Relaxed structures from a DFT study of Si on Ge's site next to Sn on Ge's site in Ge (Fd-3m); at the measured lattice

They can include metastable forms, forms that only their symmetry keeps from distorting, and reference structures, such as a clean host or a free molecule. Many lattices were held, and may come from another functional. Learned potentials proposed many of the starting structures, and made any amorphous part.

A supercell with the defect (62 Ge, 1 Si and 1 Sn atoms), relaxed in HSE06:
64
Lattice="-11.3141 0.0001 0 -0.0001 11.3155 0 0 0 -11.3156" pbc="T T T"
Ge -10.585 0.704 -10.587
Ge -4.967 0.706 -10.592
Ge -7.783 3.535 -10.612
Ge -2.125 3.557 -10.587
Ge -10.608 6.361 -10.612
Ge -4.951 6.367 -10.608
Ge -7.777 9.193 -10.608
Ge -2.123 9.177 -10.592
Ge -6.372 2.123 -9.185
Ge -0.706 2.123 -9.195
Ge -9.192 4.952 -9.197
Ge -3.534 4.964 -9.184
Ge -6.362 7.782 -9.196
Ge -0.706 7.771 -9.185
Ge -9.179 10.61 -9.184
Ge -3.533 10.611 -9.195
Ge -7.781 0.709 -7.777
Ge -2.122 0.707 -7.779
Ge -10.607 3.537 -7.78
Ge -4.947 3.535 -7.775
Ge -7.779 6.365 -7.78
Ge -2.12 6.362 -7.777
Ge -10.608 9.197 -7.775
Ge -4.951 9.193 -7.781
Ge -9.185 2.124 -6.372
Ge -3.526 2.122 -6.359
Ge -6.361 4.952 -6.366
Ge -0.705 4.958 -6.372
Ge -9.191 7.783 -6.366
Ge -3.534 7.77 -6.379
Ge -6.374 10.61 -6.379
Ge -0.707 10.618 -6.359
Ge -10.607 0.733 -4.951
Ge -4.972 0.704 -4.972
Ge -7.778 3.537 -4.951
Ge -2.095 3.536 -4.951
Ge -10.607 6.366 -4.951
Ge -4.947 6.361 -4.95
Ge -7.783 9.197 -4.95
Ge -2.125 9.172 -4.972
Si -0.626 2.203 -3.616
Ge -3.6 10.544 -3.606
Ge -6.363 2.123 -3.537
Ge -3.526 4.945 -3.536
Ge -9.185 4.958 -3.539
Ge -6.373 7.771 -3.537
Ge -0.706 7.781 -3.537
Ge -9.198 10.618 -3.536
Ge -7.779 0.707 -2.122
Sn -2.094 0.734 -2.149
Ge -10.606 3.537 -2.147
Ge -4.972 3.557 -2.118
Ge -7.781 6.362 -2.124
Ge -2.122 6.364 -2.122
Ge -10.585 9.172 -2.119
Ge -4.967 9.177 -2.121
Ge -9.198 2.122 -0.717
Ge -0.707 4.945 -0.717
Ge -6.374 4.964 -0.709
Ge -9.179 7.77 -0.709
Ge -3.533 7.78 -0.71
Ge -6.364 10.611 -0.71
Ge -3.6 2.192 -0.643
Ge -0.637 10.544 -0.643

A supercell with the defect (62 Ge, 1 Si and 1 Sn atoms), relaxed in PBEsol:
64
Lattice="-11.3141 0.0001 0 -0.0001 11.3155 0 0 0 -11.3156" pbc="T T T"
Ge -10.585 0.703 -10.586
Ge -4.968 0.705 -10.591
Ge -7.783 3.535 -10.612
Ge -2.125 3.558 -10.586
Ge -10.608 6.361 -10.612
Ge -4.951 6.366 -10.608
Ge -7.777 9.193 -10.608
Ge -2.124 9.176 -10.591
Ge -6.372 2.123 -9.185
Ge -0.706 2.123 -9.195
Ge -9.192 4.952 -9.197
Ge -3.534 4.965 -9.183
Ge -6.362 7.782 -9.196
Ge -0.706 7.771 -9.185
Ge -9.178 10.61 -9.183
Ge -3.533 10.611 -9.194
Ge -7.781 0.71 -7.777
Ge -2.121 0.707 -7.779
Ge -10.607 3.536 -7.78
Ge -4.947 3.535 -7.775
Ge -7.778 6.365 -7.78
Ge -2.119 6.362 -7.777
Ge -10.608 9.197 -7.775
Ge -4.951 9.193 -7.781
Ge -9.185 2.124 -6.373
Ge -3.526 2.121 -6.359
Ge -6.361 4.952 -6.366
Ge -0.705 4.958 -6.373
Ge -9.191 7.782 -6.366
Ge -3.534 7.769 -6.379
Ge -6.375 10.61 -6.379
Ge -0.707 10.618 -6.359
Ge -10.606 0.732 -4.952
Ge -4.973 0.703 -4.973
Ge -7.778 3.536 -4.951
Ge -2.096 3.537 -4.952
Ge -10.607 6.365 -4.951
Ge -2.125 9.171 -4.973
Ge -4.947 6.36 -4.95
Ge -7.783 9.197 -4.95
Si -0.622 2.207 -3.619
Ge -3.601 10.543 -3.607
Ge -6.363 2.123 -3.537
Ge -3.526 4.945 -3.536
Ge -9.185 4.959 -3.538
Ge -6.373 7.771 -3.537
Ge -0.706 7.781 -3.537
Ge -9.199 10.618 -3.536
Sn -2.093 0.736 -2.15
Ge -7.779 0.707 -2.122
Ge -10.605 3.538 -2.146
Ge -4.973 3.558 -2.118
Ge -7.781 6.362 -2.125
Ge -2.121 6.364 -2.122
Ge -10.585 9.171 -2.118
Ge -4.967 9.177 -2.12
Ge -9.198 2.122 -0.716
Ge -0.707 4.945 -0.716
Ge -6.375 4.965 -0.708
Ge -9.178 7.769 -0.708
Ge -3.533 7.78 -0.71
Ge -6.364 10.611 -0.71
Ge -3.601 2.193 -0.641
Ge -0.636 10.543 -0.641

A supercell with the defect (62 Ge, 1 Si and 1 Sn atoms), relaxed in RPBE:
64
Lattice="-11.3141 0.0001 0 -0.0001 11.3155 0 0 0 -11.3156" pbc="T T T"
Ge -10.585 0.705 -10.586
Ge -4.967 0.704 -10.592
Ge -7.783 3.535 -10.613
Ge -2.124 3.558 -10.586
Ge -10.608 6.36 -10.613
Ge -4.951 6.366 -10.608
Ge -7.777 9.193 -10.608
Ge -2.124 9.177 -10.592
Ge -6.372 2.123 -9.185
Ge -0.706 2.123 -9.195
Ge -9.192 4.952 -9.197
Ge -3.535 4.965 -9.183
Ge -6.362 7.782 -9.196
Ge -0.706 7.771 -9.185
Ge -9.179 10.609 -9.183
Ge -3.533 10.611 -9.194
Ge -7.781 0.71 -7.777
Ge -2.121 0.707 -7.779
Ge -10.607 3.537 -7.78
Ge -4.946 3.535 -7.775
Ge -7.778 6.365 -7.78
Ge -2.119 6.362 -7.777
Ge -10.608 9.198 -7.775
Ge -4.951 9.193 -7.781
Ge -9.186 2.124 -6.372
Ge -3.525 2.121 -6.358
Ge -6.361 4.952 -6.366
Ge -0.705 4.957 -6.372
Ge -9.192 7.782 -6.366
Ge -3.535 7.769 -6.379
Ge -6.375 10.609 -6.379
Ge -0.707 10.619 -6.358
Ge -4.972 0.705 -4.973
Ge -7.778 3.537 -4.952
Ge -10.607 6.365 -4.951
Ge -2.124 9.171 -4.973
Ge -10.609 0.735 -4.949
Ge -2.094 3.534 -4.949
Ge -4.946 6.36 -4.95
Ge -7.783 9.198 -4.95
Si -0.622 2.207 -3.62
Ge -3.601 10.543 -3.607
Ge -6.363 2.123 -3.537
Ge -3.525 4.944 -3.536
Ge -9.186 4.957 -3.538
Ge -6.373 7.771 -3.538
Ge -0.706 7.781 -3.537
Ge -9.2 10.619 -3.536
Sn -2.09 0.739 -2.154
Ge -7.779 0.707 -2.122
Ge -10.608 3.535 -2.149
Ge -4.973 3.558 -2.119
Ge -7.781 6.362 -2.125
Ge -2.121 6.364 -2.122
Ge -10.585 9.171 -2.119
Ge -4.967 9.177 -2.119
Ge -9.2 2.122 -0.717
Ge -0.707 4.944 -0.717
Ge -6.375 4.965 -0.708
Ge -9.179 7.769 -0.708
Ge -3.533 7.779 -0.71
Ge -6.364 10.611 -0.71
Ge -3.601 2.193 -0.641
Ge -0.636 10.543 -0.641

A supercell with the defect (62 Ge, 1 Si and 1 Sn atoms), relaxed in r2SCAN:
64
Lattice="-11.3141 0.0001 0 -0.0001 11.3155 0 0 0 -11.3156" pbc="T T T"
Ge -10.585 0.703 -10.586
Ge -4.967 0.707 -10.592
Ge -7.783 3.536 -10.612
Ge -2.126 3.558 -10.586
Ge -10.608 6.361 -10.612
Ge -4.951 6.367 -10.608
Ge -7.777 9.193 -10.608
Ge -2.122 9.177 -10.592
Ge -6.373 2.123 -9.185
Ge -0.707 2.122 -9.195
Ge -9.192 4.951 -9.196
Ge -3.535 4.964 -9.183
Ge -6.362 7.781 -9.196
Ge -0.706 7.771 -9.185
Ge -9.179 10.609 -9.183
Ge -3.534 10.61 -9.194
Ge -7.78 0.71 -7.778
Ge -2.122 0.707 -7.779
Ge -10.607 3.537 -7.78
Ge -4.947 3.536 -7.776
Ge -7.778 6.365 -7.78
Ge -2.119 6.363 -7.778
Ge -10.608 9.197 -7.776
Ge -4.951 9.193 -7.781
Ge -9.184 2.123 -6.373
Ge -3.527 2.121 -6.359
Ge -6.362 4.951 -6.366
Ge -0.705 4.959 -6.373
Ge -9.192 7.782 -6.366
Ge -3.535 7.769 -6.379
Ge -6.375 10.609 -6.379
Ge -0.708 10.617 -6.359
Ge -10.604 0.732 -4.954
Ge -4.972 0.703 -4.973
Ge -7.778 3.537 -4.951
Ge -2.097 3.539 -4.954
Ge -10.607 6.366 -4.951
Ge -4.947 6.361 -4.95
Ge -7.783 9.197 -4.95
Ge -2.126 9.171 -4.973
Si -0.621 2.208 -3.622
Ge -3.601 10.543 -3.607
Ge -6.363 2.122 -3.536
Ge -3.527 4.945 -3.536
Ge -9.184 4.959 -3.538
Ge -6.373 7.771 -3.537
Ge -0.707 7.78 -3.536
Ge -9.198 10.617 -3.536
Sn -2.092 0.736 -2.151
Ge -7.779 0.707 -2.122
Ge -10.604 3.539 -2.147
Ge -4.973 3.558 -2.118
Ge -7.78 6.363 -2.124
Ge -2.122 6.364 -2.122
Ge -10.585 9.171 -2.118
Ge -4.967 9.177 -2.122
Ge -9.198 2.121 -0.716
Ge -0.708 4.945 -0.716
Ge -6.375 4.964 -0.708
Ge -9.179 7.769 -0.708
Ge -3.534 7.78 -0.709
Ge -6.364 10.61 -0.709
Ge -3.601 2.192 -0.642
Ge -0.637 10.543 -0.642
